Relaxed point defects in Bi4Te3Se3 (R3m)

Each is one defect in a periodic cell, named by the atoms that it adds and removes. Nearby atoms may have rearranged, and its site needn't be the most stable one. Unless it was free, the lattice is the bulk crystal's, which may come from another functional.

Ti in place of one Bi atom (Bi27Se21Te21Ti, charge -1, atomic moments summing to 1.5 μB), loosely relaxed in HSE06:
70
Lattice="-8.5274 -7.3849 0 2.1319 -11.0774 0 0 -2.4616 20.3108" pbc="T T T"
Bi -6.394 -18.464 0.049
Bi -4.26 -14.774 0.045
Bi -6.396 -11.077 0.05
Bi -2.13 -11.076 0.047
Bi -4.265 -7.384 0.043
Bi 0.001 -7.39 0.044
Bi -2.126 -3.691 0.045
Te -6.407 -13.537 1.797
Te -2.139 -13.523 1.795
Te -4.282 -9.832 1.8
Te -0.011 -9.836 1.8
Te -6.408 -6.143 1.8
Te -2.144 -6.142 1.793
Te -0.014 -2.448 1.802
Se -4.246 -12.322 4.821
Se -2.151 -8.637 4.808
Se -4.248 -4.904 4.815
Se 0.028 -4.934 4.821
Se -6.591 -8.49 4.947
Se -6.382 -16.299 4.986
Se 0.203 -12.197 4.995
Bi -6.405 -11.028 6.241
Bi 0.014 -7.457 6.249
Bi -4.319 -7.399 6.249
Bi -4.264 -14.828 6.254
Bi -2.089 -11.1 6.261
Bi -2.086 -3.652 6.25
Ti -6.384 -18.468 6.435
Se -4.425 -17.341 8.018
Se 0.139 -9.938 8.02
Se 0.007 -2.246 8.007
Se -2.15 -13.57 8.102
Se -6.41 -13.524 8.087
Se -4.255 -9.833 8.117
Se -2.119 -6.184 8.086
Bi -6.373 -16.008 9.892
Bi -4.265 -12.306 9.912
Bi -0.006 -12.292 9.922
Bi -6.395 -8.62 9.935
Bi -2.145 -8.611 9.932
Bi 0.019 -4.959 9.898
Bi -4.237 -4.907 9.918
Te -6.424 -18.442 11.682
Te -4.27 -14.778 11.663
Te -6.426 -11.086 11.678
Te -2.15 -11.071 11.679
Te -4.251 -7.39 11.669
Te 0.012 -7.337 11.654
Te -2.166 -3.709 11.651
Te -4.248 -17.246 14.891
Te -6.38 -13.553 14.893
Te -2.118 -13.552 14.894
Te -4.249 -9.865 14.89
Te 0.015 -9.858 14.89
Te -2.118 -6.165 14.892
Te 0.012 -2.478 14.888
Bi -6.395 -8.617 16.649
Bi -6.397 -16.003 16.657
Bi -2.133 -16.001 16.655
Bi -4.266 -12.311 16.658
Bi -0.001 -12.312 16.652
Bi -2.133 -8.619 16.652
Bi 0 -4.928 16.652
Se -6.391 -18.462 18.488
Se -4.262 -14.771 18.488
Se -0.001 -14.766 18.488
Se -6.395 -11.083 18.49
Se -2.13 -11.075 18.484
Se -4.263 -7.389 18.484
Se 0.002 -7.388 18.483
